Relaxed structures: Si0.09375Ge0.90625/Si0.40625Ge0.59375 on Si0.375Ge0.625(001)

Each layer is strained to the substrate's lattice, and an alloy is one quasirandom cell.

A superlattice of the two layers (Ge71Si25), relaxed in r2SCAN:
96
Lattice="7.8743 0 0 0 7.8743 0 0 0 33.6425" pbc="T T T"
Si 0.017 0.009 0.733
Ge 7.871 3.928 0.702
Ge 3.941 3.952 0.686
Ge 3.919 7.858 0.732
Si 1.942 0.004 2.093
Ge 5.933 0.024 2.124
Ge 1.972 3.935 2.111
Ge 5.903 3.913 2.135
Ge 1.966 1.938 3.506
Si 5.907 1.965 3.527
Ge 1.963 5.937 3.503
Ge 5.91 5.909 3.534
Ge 3.96 1.962 4.92
Ge 7.85 1.967 4.922
Ge 3.931 5.913 4.944
Ge 0.006 5.909 4.95
Ge 3.941 0.006 6.368
Ge 7.871 0.007 6.366
Ge 0.001 3.931 6.362
Ge 3.937 3.933 6.364
Ge 1.968 0.006 7.79
Ge 5.907 0 7.794
Ge 1.964 3.932 7.796
Ge 5.911 3.937 7.801
Ge 1.963 1.966 9.224
Ge 5.912 1.96 9.229
Ge 1.964 5.909 9.222
Ge 5.912 5.914 9.228
Ge 3.934 1.965 10.641
Ge 3.939 5.909 10.646
Ge 0.004 1.938 10.668
Ge 0 5.936 10.672
Si 0.022 0.003 12.082
Ge 3.913 0.003 12.078
Ge 3.943 3.933 12.065
Ge 7.869 3.934 12.066
Si 1.945 0 13.447
Ge 5.93 0.028 13.467
Ge 1.968 3.938 13.478
Ge 5.907 3.909 13.509
Ge 1.964 1.932 14.859
Si 5.908 1.952 14.89
Ge 1.966 5.943 14.866
Ge 5.906 5.922 14.889
Ge 7.854 1.934 16.281
Ge 3.956 1.952 16.282
Ge 0.002 5.94 16.305
Ge 3.934 5.922 16.315
Si 0.014 0.003 17.705
Si 3.922 0.009 17.694
Si 3.939 3.928 17.653
Ge 7.87 3.933 17.678
Si 1.972 0.004 19.024
Ge 5.901 0.021 19.066
Ge 2.003 3.934 19.052
Ge 5.869 3.915 19.077
Ge 1.973 1.932 20.441
Ge 2.001 5.944 20.445
Si 5.9 1.964 20.462
Ge 5.875 5.909 20.495
Ge 3.961 1.956 21.851
Ge 7.849 1.96 21.851
Ge 0.016 5.914 21.872
Si 3.922 5.917 21.87
Ge 3.908 3.96 23.247
Ge 7.871 0.004 23.315
Ge 0.029 3.933 23.286
Ge 3.939 7.849 23.276
Si 1.986 0.025 24.664
Si 1.982 3.912 24.668
Ge 5.893 3.968 24.674
Si 5.888 7.845 24.67
Ge 5.87 1.935 26.04
Si 2.005 1.965 26.012
Ge 1.999 5.909 26.018
Si 5.874 5.94 26.046
Ge 0.036 1.934 27.395
Si 3.904 1.963 27.419
Si 3.957 5.913 27.423
Ge 7.851 5.941 27.402
Si 3.942 3.935 28.74
Si 0.027 0 28.806
Si 3.91 0.003 28.758
Ge 7.868 3.938 28.784
Ge 5.894 0.027 30.137
Ge 2.005 3.95 30.148
Si 1.982 7.863 30.126
Ge 5.867 3.909 30.179
Ge 1.975 1.935 31.518
Si 5.9 1.951 31.555
Ge 2.005 5.942 31.563
Ge 5.873 5.922 31.575
Ge 7.857 1.933 32.937
Ge 3.955 1.95 32.936
Ge 0.003 5.941 32.972
Si 3.938 5.923 32.971
